Relaxed structures: β-In0.25Ga1.75O3/β-AlGaO3 on β-Al0.25Ga1.75O3(010)

Each layer is strained to the substrate's lattice, and an alloy is one ordered cell. In a superlattice, the layers' middles were held while the interfaces relaxed.

A superlattice of the two layers (Al14Ga39In3O84), relaxed in r2SCAN:
140
Lattice="5.785 0 0 -2.9179 11.8439 0 0 0 21.1973" pbc="T T T"
O 0.18 1.893 0.007
O 2.753 2.076 0.006
Al 2.946 4.023 0.011
O 0.124 9.803 0.003
O 2.689 9.893 0
O 1.507 0.01 1.438
Ga -0.026 4.833 1.447
Ga 2.87 6.979 1.438
O 1.366 11.825 1.437
Al 1.388 1.88 1.454
O 1.58 3.841 1.453
O 4.114 4.009 1.474
O -1.296 7.853 1.502
O 1.3 8.01 1.494
Al 1.488 9.956 1.462
Ga 4.35 1.071 2.917
O 0.204 1.923 2.923
O 2.746 2.077 2.927
Al 2.942 4.031 2.939
O 0.041 5.931 2.92
O 2.813 5.902 2.926
Al -0.076 7.81 2.937
O 0.122 9.766 2.931
O 2.665 9.931 2.931
Ga -1.478 10.767 2.92
O 1.502 0.016 4.399
Al 1.382 1.89 4.399
O 1.582 3.841 4.399
O 4.126 3.99 4.399
Ga -0.021 4.839 4.399
Ga 2.888 7.005 4.399
O -1.259 7.854 4.399
O 1.285 8.002 4.399
Al 1.485 9.954 4.399
O 1.365 11.827 4.399
Ga 4.347 1.083 5.866
O 0.2 1.932 5.866
O 2.744 2.08 5.866
Al 2.944 4.032 5.866
O 0.043 5.938 5.866
O 2.824 5.905 5.866
Al -0.077 7.812 5.866
O 0.123 9.763 5.866
O 2.667 9.912 5.866
Ga -1.48 10.761 5.866
Al 1.384 1.871 7.327
O 1.583 3.847 7.326
O 4.129 4.013 7.304
Ga -0.017 4.852 7.342
Ga 2.891 6.998 7.346
O -1.26 7.859 7.333
O 1.289 8.005 7.331
Al 1.484 9.953 7.333
O -1.417 11.84 7.348
O 1.358 11.817 7.331
Al 2.948 4.028 8.749
Ga 4.321 1.048 8.817
O 0.168 1.89 8.755
O 2.754 2.07 8.76
O 2.833 5.924 8.843
O 0.065 5.978 8.799
Al -0.066 7.837 8.794
O 0.125 9.769 8.802
O 2.653 9.907 8.816
Ga -1.49 10.733 8.815
O 4.234 3.96 10.1
O 1.551 3.851 10.175
Ga 1.316 1.838 10.302
Ga 0.008 4.892 10.268
Ga 2.887 7.073 10.292
O -1.259 7.888 10.25
O 1.29 8.032 10.258
Al 1.48 9.953 10.298
O -1.44 11.767 10.327
O 1.366 11.813 10.314
Ga 4.304 0.981 11.844
O 0.111 1.895 11.835
O 2.699 1.916 11.843
In 3.002 4.055 11.786
O 0.047 5.893 11.827
Ga -0.099 7.834 11.814
O 0.129 9.805 11.777
O 2.67 9.876 11.787
Ga -1.491 10.733 11.842
O 2.856 6.147 11.871
O 4.282 0.003 13.397
Ga 1.284 1.807 13.392
O 1.503 3.813 13.376
O 4.334 3.92 13.377
Ga 0.039 4.93 13.398
Ga 2.902 7.142 13.405
O -1.256 7.954 13.383
O 1.276 8.019 13.384
Ga 1.517 9.959 13.377
O -1.474 11.725 13.39
Ga 4.293 0.989 14.95
O 0.122 1.845 14.95
O 2.684 1.901 14.95
In 2.978 4.048 14.95
O 0.075 5.932 14.95
O 2.872 6.157 14.95
Ga -0.089 7.859 14.95
O 0.123 9.818 14.95
O 2.702 9.862 14.95
Ga -1.483 10.752 14.95
O 4.284 0.013 16.512
Ga 1.277 1.796 16.512
O 1.49 3.813 16.512
O 4.337 3.925 16.512
Ga 0.034 4.946 16.512
Ga 2.901 7.134 16.512
O -1.255 7.938 16.512
O 1.282 8.018 16.512
Ga 1.513 9.967 16.512
O -1.468 11.725 16.512
O 2.847 6.125 18.04
Ga 4.309 0.996 18.066
O 0.121 1.898 18.086
O 2.693 1.911 18.073
In 2.998 4.038 18.119
O 0.035 5.881 18.102
Ga -0.099 7.832 18.087
O 0.121 9.803 18.089
O 2.701 9.88 18.072
Ga -1.475 10.752 18.072
O 4.288 0.034 19.626
Ga 1.313 1.84 19.638
Ga 2.878 7.031 19.634
O -1.299 7.904 19.627
O 1.288 7.994 19.629
Ga 1.522 9.964 19.633
O -1.447 11.762 19.612
Ga -0.001 4.866 19.66
O 1.551 3.841 19.756
O 4.213 3.953 19.829
O 2.834 5.924 21.116
Ga 4.326 1.069 21.151
O 0.056 5.913 21.155
Ga -0.108 7.826 21.166
Ga -1.481 10.768 21.155
